Relaxed structures: P4/nmm LaOBr(001) on Pm-3m BaZrO3(100)

1 cell of LaOBr(001) on 1 of BaZrO3(100), with [010] along [010]; the film is strained by +1.2% and +1.2% in the plane and −1.6% along its normal. The learned potential PET-MAD placed the film on the substrate, for up to three pairs of terminations. DFT then relaxed up to 6 Å on each side of the interface, with the rest of the substrate held and the rest of the film rigid, and the same atoms of each slab alone.

The interface (5 Ba, 6 Br, 6 La, 21 O and 5 Zr atoms), relaxed in r2SCAN+rVV10:
43
Lattice="4.1947 0 0 0 4.1947 0 0 0 56" pbc="T T F"
O 2.089 2.092 7.219
Ba 0.007 0.002 7.369
Zr 2.098 2.097 9.26
O 4.193 2.091 9.286
O 2.095 4.192 9.286
O 2.097 2.096 11.411
Ba 0 4.194 11.433
O 2.097 0 13.5
O 0 2.097 13.5
Zr 2.097 2.097 13.5
Ba 0 0 15.598
O 2.097 2.097 15.598
O 2.097 0 17.695
O 0 2.097 17.695
Zr 2.097 2.097 17.695
Ba 0 0 19.792
O 2.097 2.097 19.792
O 2.098 0 21.877
O 0 2.096 21.877
Zr 2.097 2.098 21.87
O 2.097 2.097 23.986
Ba 0 0.003 24.059
O 2.097 0 26.01
Zr 2.097 2.099 25.979
O 4.194 2.097 26.012
Br 2.087 2.101 28.955
La 4.182 0.004 30.406
O 2.086 0.004 31.579
O 4.183 2.101 31.579
La 2.086 2.102 32.75
Br 4.183 0.004 34.218
Br 2.085 2.102 36.201
La 4.183 0.004 37.678
O 2.085 0.005 38.849
O 4.182 2.1 38.85
La 2.085 2.102 40.021
Br 4.183 0.004 41.498
Br 2.085 2.102 43.481
La 4.182 0.005 44.954
O 2.09 0.006 46.131
O 4.186 2.103 46.131
La 2.085 2.103 47.302
Br 4.18 0.007 48.874

The strained slab of P4/nmm LaOBr(001) alone (6 Br, 6 La and 6 O atoms), relaxed in r2SCAN+rVV10:
18
Lattice="4.1947 0 0 0 4.1947 0 0 0 33.6" pbc="T T F"
Br 2.079 2.101 6.776
La 4.18 0.004 8.348
O 2.085 0.003 9.518
O 4.183 2.101 9.519
La 2.084 2.102 10.694
Br 4.179 0.003 12.168
Br 2.082 2.1 14.152
La 4.179 0.003 15.628
O 2.082 0.003 16.799
O 4.179 2.099 16.8
La 2.082 2.1 17.971
Br 4.179 0.003 19.448
Br 2.082 2.1 21.431
La 4.179 0.004 22.905
O 2.087 0.004 24.081
O 4.183 2.102 24.082
La 2.082 2.101 25.252
Br 4.177 0.006 26.824

The interface (5 Ba, 6 Br, 6 La, 21 O and 5 Zr atoms), relaxed in r2SCAN+rVV10:
43
Lattice="4.1947 0 0 0 4.1947 0 0 0 56" pbc="T T F"
O 0.002 2.095 7.026
O 2.101 4.192 7.027
Zr 2.095 2.093 7.054
O 2.1 2.096 9.037
Ba 4.193 4.192 8.961
O 0.001 2.095 11.147
O 2.1 4.194 11.149
Zr 2.095 2.096 11.156
Ba 0 0 13.232
O 2.097 2.097 13.232
O 2.097 0 15.329
O 0 2.097 15.329
Zr 2.097 2.097 15.329
Ba 0 0 17.426
O 2.097 2.097 17.426
O 2.097 0 19.524
O 0 2.097 19.524
Zr 2.097 2.097 19.524
Ba 0.001 0 21.586
O 2.096 2.097 21.616
O 2.098 0 23.723
O 0 2.097 23.723
Zr 2.099 2.097 23.76
Ba 0.008 4.193 25.633
O 2.088 2.098 25.809
Br 4.133 4.177 29.011
La 2.036 2.079 30.501
O 4.133 2.079 31.672
O 2.036 4.176 31.672
La 4.133 4.176 32.844
Br 2.035 2.079 34.317
Br 4.133 4.176 36.3
La 2.035 2.078 37.777
O 4.133 2.079 38.948
O 2.035 4.175 38.949
La 4.133 4.176 40.12
Br 2.035 2.079 41.597
Br 4.133 4.176 43.58
La 2.034 2.08 45.053
O 4.138 2.08 46.23
O 2.039 4.178 46.23
La 4.132 4.177 47.401
Br 2.033 2.082 48.973
